Relaxed point defects in InGaSnO5 (P2/m)

Each is one defect in a periodic cell, named by the atoms that it adds and removes. Nearby atoms may have rearranged, and its site needn't be the most stable one. Unless it was free, the lattice is the bulk crystal's, which may come from another functional.

O in place of one In atom (Ga12In11O61Sn12, charge -3), loosely relaxed in r2SCAN:
96
Lattice="0 -9.6495 0 -10.9106 0 0.0083 1.8767 0 -11.695" pbc="T T T"
Sn 1.846 -6.444 -11.634
Sn 1.815 -3.223 -11.637
Sn 1.823 -0.005 -11.621
O -7.149 -3.253 -11.361
O -7.11 -6.473 -11.325
O -7.161 -9.637 -11.227
O -4.455 -0.105 -10.97
In -5.931 -4.852 -10.796
In -5.922 -1.636 -10.795
O -2.288 -8.013 -10.652
In -5.827 -8.096 -10.625
O -2.353 -4.758 -10.62
O -2.243 -1.607 -10.564
O 1.539 -8.038 -10.291
O 1.611 -4.833 -10.28
O 1.577 -1.625 -10.286
O -4.707 -3.284 -10.062
O -4.655 -6.363 -9.929
Ga -2.784 -6.409 -9.898
Ga -2.932 -9.644 -9.788
Ga -2.862 -3.119 -9.676
O -4.347 -8.769 -8.802
O -6.862 -7.797 -8.764
O -6.774 -1.71 -8.799
O -6.774 -4.777 -8.65
Ga -8.628 -8.019 -8.569
Ga -8.564 -1.604 -8.57
Ga -8.612 -4.815 -8.54
O -1.746 -9.62 -8.239
O -1.943 -6.464 -8.225
O -1.654 -3.371 -8.214
O -3.765 -1.849 -8.161
In -5.536 -6.445 -7.86
In -5.471 -3.073 -7.88
O -9.161 -9.646 -7.748
O -9.219 -6.411 -7.718
O -9.167 -3.207 -7.716
O -4.192 -8.116 -7.477
O -4.217 -4.803 -7.481
Sn -2.156 -1.638 -7.004
Sn -2.187 -8.098 -6.929
Sn -2.269 -4.849 -6.921
O -0.213 -8.061 -6.298
O -0.201 -1.604 -6.328
O -0.264 -4.851 -6.243
O -6.516 -3.17 -6.051
O -6.557 -6.462 -6.034
O -6.725 -0.016 -5.985
Sn -9.964 -6.436 -5.76
Sn -9.979 -3.231 -5.78
Sn -9.894 -0.01 -5.781
O -2.503 -6.484 -5.675
O -2.502 -3.205 -5.686
O -2.506 -0.067 -5.688
O -8.774 -4.824 -5.254
O -8.817 -8.02 -5.159
O -8.827 -1.65 -5.149
Sn -6.713 -4.821 -4.836
Sn -6.738 -8.108 -4.743
Sn -6.757 -1.553 -4.72
O -4.758 -8.033 -4.351
O -4.773 -1.634 -4.353
O -4.774 -4.829 -4.294
O 0.099 -0.012 -3.854
In -3.537 -6.443 -3.826
O 0.087 -6.444 -3.831
In -3.527 -3.213 -3.839
O 0.074 -3.229 -3.84
In -3.585 -0.017 -3.833
O -7.027 -6.42 -3.499
O -7.036 -3.259 -3.505
O -6.941 -9.637 -3.293
O -2.309 -8.061 -2.974
Ga -0.451 -8.064 -3.032
O -2.315 -4.834 -2.974
Ga -0.462 -4.837 -3.024
O -2.313 -1.607 -2.961
Ga -0.456 -1.61 -3.028
Ga -6.322 -6.439 -1.791
Ga -6.32 -3.259 -1.794
O -4.427 -6.438 -1.743
O -4.435 -3.213 -1.747
O -4.436 -0.012 -1.695
Ga -6.33 -0.01 -1.421
O 0.155 -8.052 -1.298
O 0.166 -4.839 -1.3
O 0.167 -1.61 -1.296
O -6.985 -1.735 -1.128
O -6.906 -7.938 -1.001
O -6.768 -4.847 -1.003
In -3.22 -8.05 -0.832
In -3.266 -4.82 -0.815
In -3.257 -1.608 -0.793
O -1.994 -6.417 -0.353
O -1.997 -3.225 -0.388
O -1.985 -0.012 -0.375

O in place of one In atom (Ga12In11O61Sn12, charge -5), loosely relaxed in r2SCAN:
96
Lattice="0 -9.6495 0 -10.9106 0 0.0083 1.8767 0 -11.695" pbc="T T T"
O -7.048 -3.177 -11.282
O -7.143 -6.427 -11.126
In -5.856 -4.888 -10.781
O -2.23 -8.03 -10.659
O -2.231 -4.797 -10.705
O -2.208 -1.59 -10.683
In -5.967 -1.425 -10.749
O 1.459 -7.909 -10.415
O 1.585 -4.771 -10.38
O 1.482 -1.761 -10.428
O -7.715 -0.028 -9.96
Ga -2.811 -9.64 -9.927
Ga -2.757 -6.412 -9.912
O -4.637 -3.196 -9.921
Ga -2.794 -3.19 -9.947
O -4.542 -6.219 -9.787
O -4.617 -0.117 -9.815
Ga -8.423 -8.172 -8.888
Ga -8.537 -1.467 -8.81
Ga -8.6 -4.803 -8.664
O -6.746 -4.791 -8.641
O -6.696 -1.733 -8.534
O -1.947 -9.645 -8.24
O -6.775 -7.976 -8.18
O -1.911 -6.412 -8.236
O -1.987 -3.2 -8.249
In -5.507 -9.623 -7.872
O -9.137 -6.417 -7.873
In -5.467 -6.426 -7.873
O -9.203 -9.646 -7.799
O -9.123 -3.165 -7.849
In -5.449 -3.229 -7.806
O -4.166 -8.034 -7.38
O -4.217 -4.816 -7.262
O -4.218 -1.591 -7.294
Sn -2.246 -8.036 -6.907
Sn -2.245 -4.813 -6.925
Sn -2.269 -1.58 -6.9
O -0.211 -4.803 -6.46
O -0.233 -8.024 -6.403
O -0.243 -1.592 -6.398
Sn -9.907 -6.42 -5.971
O -6.504 -6.374 -5.96
O -6.548 -3.204 -5.954
O -6.52 -0.012 -5.961
Sn -9.929 -9.63 -5.905
Sn -9.921 -3.193 -5.946
O -2.447 -9.629 -5.607
O -2.421 -6.411 -5.645
O -2.417 -3.211 -5.646
O -8.778 -8.012 -5.301
O -8.779 -4.804 -5.311
O -8.791 -1.599 -5.282
Sn -6.759 -8.021 -4.766
Sn -6.761 -4.803 -4.712
Sn -6.77 -1.585 -4.711
O -4.818 -8.017 -4.254
O -4.814 -4.8 -4.19
O -4.827 -1.603 -4.216
O 0.165 -6.404 -3.994
O 0.156 -3.215 -3.997
O 0.159 -9.631 -3.949
In -3.526 -6.422 -3.853
In -3.572 -9.631 -3.77
In -3.523 -3.194 -3.85
O -7.216 -9.623 -3.432
O -7.092 -6.41 -3.407
O -7.093 -3.188 -3.372
Ga -0.381 -4.809 -3.156
Ga -0.391 -1.609 -3.158
O -2.222 -7.988 -3.074
Ga -0.375 -8.006 -3.134
O -2.237 -4.808 -3.069
O -2.235 -1.623 -3.094
O -4.343 -6.405 -1.778
O -4.349 -3.202 -1.769
O -4.184 -9.639 -1.732
Ga -6.237 -6.457 -1.732
Ga -6.22 -3.159 -1.712
Ga -7.187 -9.572 -1.56
O -10.62 -7.961 -1.418
O -10.644 -4.807 -1.418
O 0.181 -1.692 -1.436
O -6.573 -8.006 -0.953
O -6.661 -4.806 -0.973
In -3.104 -8.064 -0.884
In -3.17 -4.815 -0.934
O -6.559 -1.581 -0.884
In -3.068 -1.549 -0.894
O -8.744 -0.229 -0.632
O -1.742 -9.621 -0.452
O -1.923 -6.401 -0.479
O -1.946 -3.235 -0.482
Sn -10.683 -9.617 -0.011
Sn -10.874 -6.406 -0.008
Sn -10.892 -3.222 -0.044

O in place of one In atom (Ga12In11O61Sn12, charge -2, atomic moments summing to 0.9 μB), loosely relaxed in r2SCAN:
96
Lattice="0 -9.6495 0 -10.9106 0 0.0083 1.8767 0 -11.695" pbc="T T T"
Sn 1.832 -6.445 -11.652
Sn 1.827 -3.218 -11.657
Sn 1.802 -0.007 -11.638
O -7.103 -6.445 -11.398
O -7.122 -3.244 -11.413
O -7.172 -0.009 -11.31
In -5.92 -4.844 -10.799
In -5.928 -1.627 -10.77
In -5.921 -8.081 -10.723
O -2.371 -4.795 -10.654
O -4.533 -0.044 -10.717
O -2.324 -8.05 -10.618
O -2.274 -1.629 -10.59
O 1.559 -8.036 -10.302
O 1.626 -4.832 -10.302
O 1.584 -1.623 -10.298
O -4.694 -3.292 -10.018
O -4.668 -6.451 -9.89
Ga -2.793 -6.423 -9.905
Ga -2.919 -0.037 -9.793
Ga -2.846 -3.172 -9.747
O -6.857 -7.812 -8.793
O -6.788 -1.708 -8.791
O -6.79 -4.748 -8.678
Ga -8.629 -8.024 -8.576
Ga -8.631 -4.802 -8.558
Ga -8.575 -1.599 -8.579
O -4.429 -8.931 -8.402
O -1.774 -9.608 -8.254
O -1.967 -6.469 -8.225
O -1.735 -3.355 -8.234
O -3.837 -1.745 -8.066
In -5.624 -6.382 -7.878
In -5.462 -3.051 -7.864
O -9.144 -9.644 -7.749
O -9.188 -6.41 -7.725
O -9.179 -3.202 -7.73
O -4.235 -4.814 -7.479
O -4.189 -8.078 -7.399
Sn -2.169 -1.634 -6.995
Sn -2.093 -8.083 -6.909
Sn -2.286 -4.848 -6.914
O -0.156 -8.054 -6.324
O -0.26 -4.854 -6.275
O -0.204 -1.592 -6.346
O -6.558 -6.445 -6.028
O -6.51 -3.187 -6.048
O -6.662 -0.01 -5.995
Sn -9.93 -6.422 -5.765
Sn 0.926 -3.227 -5.806
Sn -9.872 -0.014 -5.782
O -2.492 -6.488 -5.673
O -2.496 -3.206 -5.686
O -2.502 -0.04 -5.702
O -8.768 -4.807 -5.252
O -8.791 -8.022 -5.171
O -8.809 -1.652 -5.175
Sn -6.731 -8.091 -4.758
Sn -6.718 -4.815 -4.806
Sn -6.741 -1.57 -4.75
O -4.769 -8.039 -4.31
O -4.774 -4.833 -4.293
O -4.771 -1.627 -4.324
O 0.103 -6.441 -3.85
O 0.084 -3.224 -3.862
O 0.108 -0.007 -3.875
In -3.533 -6.447 -3.826
In -3.526 -3.217 -3.841
In -3.557 -0.014 -3.845
O -7.039 -6.422 -3.488
O -7.04 -3.239 -3.483
O -7.004 -0.001 -3.34
O -2.3 -8.064 -2.98
Ga -0.443 -8.058 -3.047
O -2.303 -4.837 -2.988
Ga -0.45 -4.833 -3.047
O -2.304 -1.605 -2.977
Ga -0.448 -1.607 -3.05
Ga -6.303 -6.438 -1.796
Ga -6.297 -3.249 -1.786
O -4.412 -3.227 -1.756
O -4.413 -6.443 -1.743
O -4.437 -0.012 -1.705
Ga -6.326 -0.008 -1.562
O 0.144 -8.052 -1.308
O 0.14 -4.839 -1.31
O 0.149 -1.608 -1.314
O -6.84 -7.974 -1.004
O -6.743 -4.847 -0.991
O -6.857 -1.697 -1.044
In -3.238 -8.057 -0.825
In -3.232 -4.825 -0.838
In -3.247 -1.618 -0.816
O -2 -3.225 -0.351
O -2.015 -6.436 -0.319
O -2.015 -0.012 -0.337

O in place of one In atom (Ga12In11O61Sn12, charge -4, atomic moments summing to 0.8 μB), loosely relaxed in r2SCAN:
96
Lattice="0 -9.6495 0 -10.9106 0 0.0083 1.8767 0 -11.695" pbc="T T T"
O -7.056 -3.136 -11.278
O -7.146 -6.435 -11.161
In -5.887 -4.884 -10.765
In -5.943 -1.411 -10.75
O -2.212 -4.787 -10.71
O -2.201 -1.592 -10.673
O -2.211 -8.02 -10.647
O 1.427 -7.925 -10.412
O 1.585 -4.761 -10.382
O 1.409 -1.741 -10.416
O -7.67 -0.043 -10.107
Ga -2.792 -9.632 -9.912
Ga -2.764 -6.4 -9.912
O -4.646 -3.193 -9.911
Ga -2.803 -3.192 -9.942
O -4.546 -6.198 -9.78
O -4.599 -0.106 -9.825
Ga -8.445 -8.155 -8.879
Ga -8.548 -1.491 -8.822
Ga -8.624 -4.801 -8.651
O -6.764 -4.787 -8.648
O -6.706 -1.71 -8.552
O -1.946 -9.642 -8.23
O -6.774 -7.989 -8.231
O -1.927 -6.406 -8.23
O -2.006 -3.203 -8.244
In -5.498 -9.618 -7.871
O -9.148 -6.43 -7.874
In -5.476 -6.425 -7.873
O -9.188 -9.645 -7.836
O -9.133 -3.162 -7.843
In -5.464 -3.228 -7.804
O -4.177 -8.028 -7.364
O -4.231 -1.592 -7.286
O -4.242 -4.814 -7.219
Sn -2.251 -8.031 -6.905
Sn -2.261 -4.812 -6.92
Sn -2.276 -1.583 -6.904
O -0.216 -4.8 -6.452
O -0.23 -8.027 -6.409
O -0.24 -1.591 -6.414
Sn -9.917 -6.421 -5.954
O -6.521 -6.385 -5.963
O -6.559 -3.215 -5.958
O -6.53 -0.017 -5.972
Sn -9.931 -9.635 -5.919
Sn -9.931 -3.189 -5.925
O -2.441 -9.632 -5.613
O -2.411 -6.413 -5.634
O -2.402 -3.206 -5.638
O -8.785 -8.026 -5.298
O -8.794 -4.806 -5.295
O -8.793 -1.592 -5.276
Sn -6.762 -8.03 -4.769
Sn -6.768 -4.815 -4.715
Sn -6.763 -1.598 -4.724
O -4.811 -8.018 -4.271
O -4.832 -4.798 -4.15
O -4.813 -1.622 -4.219
O 0.136 -9.625 -3.954
O 0.141 -6.417 -3.969
O 0.136 -3.189 -3.959
In -3.538 -6.42 -3.859
In -3.509 -3.204 -3.855
In -3.582 -9.635 -3.806
O -7.07 -9.641 -3.408
O -7.085 -6.435 -3.397
O -7.1 -3.2 -3.377
Ga -0.405 -8.02 -3.119
O -2.246 -4.818 -3.069
Ga -0.386 -4.805 -3.142
Ga -0.396 -1.578 -3.115
O -2.266 -8.022 -3.039
O -2.254 -1.588 -3.046
O -4.359 -6.411 -1.768
O -4.35 -3.218 -1.767
O -4.407 -9.644 -1.733
Ga -6.263 -6.471 -1.709
Ga -6.223 -3.231 -1.731
Ga -6.544 -9.614 -1.602
O -10.66 -8.009 -1.384
O -10.63 -4.788 -1.409
O -10.625 -1.588 -1.385
O -6.686 -4.83 -0.951
In -3.173 -8.048 -0.896
In -3.15 -4.815 -0.934
In -3.16 -1.565 -0.907
O -6.57 -7.99 -0.84
O -6.535 -1.675 -0.844
O -8.542 -0.117 -0.801
O -1.907 -3.204 -0.589
O -1.858 -9.63 -0.501
O -1.912 -6.41 -0.513
Sn -10.803 -9.606 0.005
Sn -10.877 -6.395 -0.006
Sn -10.89 -3.204 -0.03

Ga in place of one O atom (Ga13In12O59Sn12, charge +1), loosely relaxed in r2SCAN:
96
Lattice="0 -9.6495 0 -10.9106 0 0.0083 1.8767 0 -11.695" pbc="T T T"
Sn 1.87 -6.417 -11.66
Sn 1.871 -3.238 -11.661
Sn -8.898 -0.004 -11.552
O -7.059 -6.451 -11.383
O -7.06 -3.204 -11.382
In -5.95 -8.091 -10.775
In -5.866 -4.826 -10.78
In -5.959 -1.558 -10.778
O -2.351 -8.053 -10.706
O -2.388 -4.825 -10.692
O -2.345 -1.599 -10.704
O -9.233 -7.992 -10.27
O -9.197 -4.827 -10.292
O -9.235 -1.666 -10.269
O -4.682 -6.475 -9.942
Ga -2.805 -6.444 -9.895
O -4.684 -3.174 -9.943
Ga -2.807 -3.207 -9.894
O -4.685 -0.001 -9.929
Ga -2.79 -0.002 -9.891
O -6.762 -8.058 -8.665
O -6.744 -4.828 -8.677
O -6.764 -1.597 -8.663
Ga -8.617 -8.029 -8.532
Ga -8.6 -4.829 -8.544
Ga -8.619 -1.629 -8.532
O -1.953 -6.444 -8.24
O -1.954 -3.209 -8.24
O -1.962 -0.002 -8.231
In -5.479 -6.433 -7.835
In -5.48 -3.221 -7.836
In -5.482 -0.002 -7.809
O -9.131 -6.428 -7.709
O -9.132 -3.23 -7.71
O -9.151 -0.004 -7.745
O -4.187 -4.827 -7.48
O -4.211 -8.045 -7.416
O -4.212 -1.608 -7.414
Sn -2.261 -8.039 -6.91
Sn -2.253 -4.826 -6.916
Sn -2.261 -1.614 -6.909
O -0.232 -8.04 -6.367
O -0.234 -4.828 -6.37
O -0.232 -1.615 -6.367
O -6.572 -6.419 -6.024
O -6.571 -3.237 -6.024
O -6.59 -0.003 -6.018
Sn -9.977 -6.433 -5.787
Sn -9.977 -3.222 -5.787
Sn 0.928 -0.003 -5.837
O -2.476 -6.431 -5.642
O -2.474 -3.221 -5.641
O -2.429 -0.001 -5.636
O -8.803 -8.059 -5.197
O -8.807 -4.827 -5.215
O -8.803 -1.596 -5.2
Sn -6.742 -8.026 -4.78
Sn -6.742 -1.629 -4.779
Sn -6.785 -4.827 -4.725
O -4.817 -8.053 -4.229
O -4.847 -4.827 -4.199
O -4.817 -1.602 -4.229
O 0.088 -6.427 -3.875
O 0.089 -3.228 -3.875
In -3.559 -6.43 -3.828
In -3.558 -3.223 -3.828
In -3.527 -0.004 -3.849
O 0.118 -0.002 -3.841
O -7.073 -6.457 -3.418
O -7.073 -3.197 -3.418
O -6.985 -0.002 -3.405
Ga -0.487 -8.009 -3.064
Ga -0.483 -1.644 -3.061
O -2.313 -8.038 -2.97
O -2.31 -4.828 -2.962
Ga -0.452 -4.827 -3.046
O -2.311 -1.616 -2.969
Ga -8.871 -9.628 -2.287
O -4.391 -6.476 -1.708
Ga -6.264 -6.447 -1.741
Ga -6.264 -3.209 -1.741
O -4.391 -3.18 -1.709
Ga -6.094 -0.006 -1.717
O -4.278 -0.003 -1.706
O 0.201 -8.012 -1.338
O 0.197 -4.828 -1.321
O 0.211 -1.642 -1.338
O -6.77 -8.087 -0.983
O -6.707 -4.828 -0.965
O -6.766 -1.571 -0.979
In -3.214 -4.827 -0.864
In -3.086 -8.051 -0.823
In -3.087 -1.604 -0.825
O -1.968 -6.404 -0.288
O -1.965 -3.25 -0.294
O -1.843 -0.003 -0.294

Ga in place of one O atom (Ga13In12O59Sn12, charge +3), loosely relaxed in r2SCAN:
96
Lattice="0 -9.6495 0 -10.9106 0 0.0083 1.8767 0 -11.695" pbc="T T T"
O -0.247 0 -11.679
Sn 1.708 -6.434 -11.586
Sn 1.706 -3.218 -11.585
Sn 1.864 -0.001 -11.646
O -7.071 -0.001 -11.404
O -7.222 -6.433 -11.303
O -7.224 -3.222 -11.303
In -5.971 -7.999 -10.832
In -5.955 -4.827 -10.809
In -5.977 -1.656 -10.835
O -2.432 -4.829 -10.739
O -2.371 -8.257 -10.559
O -2.366 -1.399 -10.558
O 1.569 -8.106 -10.244
O 1.563 -4.826 -10.248
O 1.569 -1.545 -10.243
O -4.676 -6.469 -10.025
O -4.677 -3.184 -10.027
Ga -1.059 0.001 -10.024
Ga -2.79 -6.456 -9.912
Ga -2.791 -3.204 -9.913
Ga -3.729 -0.015 -9.945
O -6.726 -8.081 -8.702
O -6.733 -4.824 -8.698
O -6.725 -1.567 -8.702
Ga -8.593 -8.042 -8.521
Ga -8.596 -4.825 -8.539
Ga -8.593 -1.607 -8.52
O -1.545 -9.648 -8.288
O -1.852 -6.439 -8.312
O -1.851 -3.213 -8.314
O -4.05 -8.161 -7.861
In -5.434 -6.445 -7.885
In -5.434 -3.199 -7.889
O -4.04 -1.474 -7.887
In -5.56 -9.646 -7.711
O -9.121 -6.439 -7.726
O -9.12 -3.21 -7.726
O -9.139 0.001 -7.716
O -4.124 -4.822 -7.64
Sn -2.184 -8.025 -6.993
Sn -2.212 -4.824 -6.979
Sn -2.181 -1.622 -6.999
O -0.228 -8.035 -6.325
O -0.237 -4.824 -6.343
O -0.227 -1.614 -6.327
O -6.517 -6.464 -6.086
O -6.512 -3.185 -6.087
O -6.63 0 -6.004
Sn -9.964 -6.429 -5.786
O -2.543 -6.445 -5.753
Sn -9.963 -3.22 -5.786
O -2.546 -3.199 -5.757
Sn -9.958 0 -5.771
O -2.544 -0.001 -5.813
O -8.774 -4.824 -5.28
O -8.798 -8.034 -5.225
O -8.797 -1.615 -5.225
Sn -6.749 -4.824 -4.837
Sn -6.784 -8.025 -4.745
Sn -6.784 -1.624 -4.746
O -4.806 -8.05 -4.369
O -4.807 -1.599 -4.365
O -4.812 -4.824 -4.346
In -3.569 -6.427 -3.909
In -3.568 -3.222 -3.91
In -3.55 0.001 -3.942
O 0.086 0 -3.851
O 0.095 -6.425 -3.846
O 0.094 -3.224 -3.847
O -7.069 -6.414 -3.476
O -7.069 -3.234 -3.476
O -7.071 0.001 -3.438
Ga -0.458 -8.034 -3.068
Ga -0.458 -1.615 -3.068
O -2.33 -8.059 -2.994
O -2.338 -4.824 -2.992
Ga -0.471 -4.825 -3.046
O -2.33 -1.59 -2.993
Ga -6.328 -6.41 -1.786
O -4.451 -6.418 -1.793
Ga -6.328 -3.24 -1.786
O -4.451 -3.233 -1.792
Ga -6.319 0 -1.767
O -4.416 -0.001 -1.774
O -0.009 -8.059 -1.261
O -0.009 -1.593 -1.26
O -0.047 -4.826 -1.241
O -6.712 -8.032 -0.958
In -3.294 -8.018 -0.986
O -6.823 -4.825 -0.99
O -6.711 -1.618 -0.957
In -3.293 -1.633 -0.988
In -3.218 -4.826 -0.896
O -2.159 -6.495 -0.157
O -2.16 -3.157 -0.155

Ga in place of one O atom (Ga13In12O59Sn12, charge +5), loosely relaxed in r2SCAN:
96
Lattice="0 -9.6495 0 -10.9106 0 0.0083 1.8767 0 -11.695" pbc="T T T"
Sn 1.579 -6.404 -11.563
Sn 1.578 -3.236 -11.56
O -0.215 0 -11.552
O -7.061 0.001 -11.293
O -7.407 -6.445 -11.094
O -7.399 -3.205 -11.117
In -6.018 -7.926 -10.875
In -6.018 -1.722 -10.873
In -6.066 -4.824 -10.816
O -2.541 -4.82 -10.764
O -2.636 -8.15 -10.689
O -2.65 -1.485 -10.681
O 1.421 -4.821 -10.207
O 1.476 -8.243 -10.127
O 1.473 -1.414 -10.127
O -4.79 -6.431 -10.021
O -4.791 -3.22 -10.023
Ga -2.878 -6.44 -9.936
Ga -2.882 -3.2 -9.931
Ga -2.901 -9.637 -9.583
Ga 0.168 -0.004 -9.602
O -6.632 -8.143 -8.696
O -6.778 -4.821 -8.685
O -6.638 -1.511 -8.697
Ga -8.472 -8.019 -8.466
Ga -8.633 -4.825 -8.548
Ga -8.474 -1.632 -8.461
O -1.326 -0.007 -8.488
O -1.867 -6.433 -8.347
O -1.864 -3.22 -8.347
O -3.856 -8.324 -8.167
O -3.872 -1.363 -8.136
In -5.46 -6.422 -7.925
In -5.452 -3.225 -7.919
O -9.287 -0.001 -7.838
O -9.097 -6.453 -7.72
O -4.118 -4.83 -7.69
O -9.1 -3.199 -7.717
In -5.411 -0.006 -7.623
Sn -2.13 -7.986 -6.998
Sn -2.202 -4.826 -7.004
Sn -2.131 -1.668 -6.998
O -0.22 -4.827 -6.359
O -0.208 -8.042 -6.327
O -0.209 -1.61 -6.325
O -6.499 -6.476 -6.124
O -6.499 -3.175 -6.123
O -6.677 -0.002 -6.073
O -2.557 0 -5.916
Sn -9.948 -6.423 -5.772
O -2.567 -6.445 -5.776
Sn -9.95 -3.229 -5.771
O -2.563 -3.21 -5.773
Sn -9.962 -0.001 -5.722
O -8.779 -8.044 -5.259
O -8.751 -4.826 -5.281
O -8.778 -1.607 -5.261
Sn -6.721 -4.824 -4.862
Sn -6.753 -8.031 -4.77
Sn -6.754 -1.621 -4.769
O -4.754 -8.073 -4.518
O -4.755 -1.577 -4.514
O -4.792 -4.825 -4.374
In -3.583 -6.442 -3.888
In -3.582 -3.208 -3.887
In -3.531 -0.001 -3.921
O 0.078 -6.422 -3.848
O 0.078 -3.228 -3.847
O 0.066 0 -3.82
O -7.04 -6.425 -3.513
O -7.043 -3.226 -3.511
O -7.03 0 -3.474
Ga -0.501 -8.016 -3.07
Ga -0.502 -1.632 -3.069
O -2.366 -4.825 -2.97
Ga -0.501 -4.825 -3.037
O -2.358 -8.064 -2.944
O -2.358 -1.584 -2.944
O -4.464 -9.648 -1.79
Ga -6.364 -6.406 -1.794
O -4.499 -6.449 -1.792
Ga -6.367 -3.244 -1.792
O -4.501 -3.198 -1.789
Ga -6.354 0 -1.767
O 0.017 -8.003 -1.255
O 0.016 -1.64 -1.254
O -0.088 -4.822 -1.217
O -6.846 -8.034 -0.992
O -6.948 -4.826 -1.009
O -6.845 -1.615 -0.991
In -3.371 -8.067 -0.855
In -3.311 -4.822 -0.906
In -3.376 -1.578 -0.851
Sn -10.883 -9.645 -0.091
O -2.246 -6.491 -0.121
O -2.246 -3.154 -0.123

Ga in place of one O atom (Ga13In12O59Sn12, charge -1), loosely relaxed in r2SCAN:
96
Lattice="0 -9.6495 0 -10.9106 0 0.0083 1.8767 0 -11.695" pbc="T T T"
O -6.989 -6.42 -11.473
O -6.99 -3.235 -11.473
O -7.015 -0.004 -11.405
In -5.815 -8.03 -10.844
In -5.835 -4.827 -10.779
In -5.812 -1.626 -10.846
O -2.253 -8.04 -10.705
O -2.217 -4.829 -10.704
O -2.252 -1.616 -10.704
O -9.167 -7.976 -10.41
O -9.152 -4.828 -10.409
O -9.167 -1.679 -10.41
O -4.576 -6.424 -9.972
O -4.573 -3.234 -9.974
O -4.573 -0.003 -9.995
Ga -2.72 -6.426 -9.919
Ga -2.717 -3.231 -9.919
Ga -2.704 -0.003 -9.915
O -6.608 -7.942 -8.826
O -6.603 -1.719 -8.83
Ga -8.56 -7.888 -8.654
O -6.721 -4.829 -8.722
Ga -8.549 -1.774 -8.658
Ga -8.589 -4.83 -8.645
O -1.955 -6.438 -8.236
O -1.955 -3.22 -8.235
O -1.941 -0.002 -8.227
In -5.468 -0.004 -7.952
In -5.455 -6.435 -7.84
O -9.198 -6.322 -7.794
O -9.199 -3.336 -7.798
In -5.451 -3.223 -7.841
O -4.196 -4.829 -7.485
O -4.228 -8.075 -7.399
O -4.225 -1.58 -7.402
Ga -8.515 -0.009 -7.286
Sn -2.285 -8.032 -6.902
Sn -2.268 -4.827 -6.905
Sn -2.283 -1.622 -6.903
O -0.348 -7.952 -6.279
O -0.283 -4.826 -6.342
O -0.344 -1.698 -6.286
O -6.829 -0.002 -6.172
O -6.608 -6.44 -6.053
O -6.606 -3.214 -6.054
Sn 0.929 -6.423 -5.838
Sn 0.93 -3.229 -5.841
O -2.586 -6.421 -5.666
O -2.584 -3.232 -5.666
Sn 0.722 -9.648 -5.574
O -2.471 -0.002 -5.639
O -8.829 -4.826 -5.229
O -8.883 -7.866 -4.927
O -8.881 -1.789 -4.929
Sn -6.813 -4.827 -4.777
Sn -6.873 -7.999 -4.735
Sn -6.873 -1.655 -4.736
O -4.909 -8.074 -4.288
O -4.863 -4.827 -4.306
O -4.909 -1.58 -4.288
In -3.627 -6.442 -3.862
O -0.016 -6.409 -3.905
In -3.627 -3.212 -3.863
O -0.015 -3.244 -3.907
In -3.586 -0.002 -3.868
O -0.062 -0.002 -3.755
O -7.092 -0.002 -3.47
O -7.046 -6.389 -3.408
O -7.047 -3.266 -3.407
Ga -0.506 -7.977 -3.054
Ga -0.521 -4.826 -3.109
Ga -0.506 -1.676 -3.056
O -2.361 -8.032 -3.007
O -2.371 -4.826 -3.014
O -2.361 -1.622 -3.007
Ga -6.248 -6.421 -1.754
O -4.379 -6.442 -1.751
Ga -6.247 -3.235 -1.755
O -4.379 -3.212 -1.751
Ga -6.231 -0.002 -1.82
O -4.365 -0.003 -1.758
O -10.688 -8.051 -1.367
O 0.22 -4.827 -1.415
O 0.221 -1.605 -1.376
O -6.663 -8.055 -1.009
O -6.662 -1.6 -1.011
In -3.138 -8.042 -0.9
O -6.622 -4.828 -0.923
In -3.145 -4.828 -0.92
In -3.138 -1.613 -0.9
O -1.911 -6.43 -0.422
O -1.913 -3.225 -0.418
O -1.927 -0.002 -0.335
Sn -10.846 -6.423 -0.068
Sn -10.847 -3.232 -0.067
Sn -10.862 -0.003 0.006
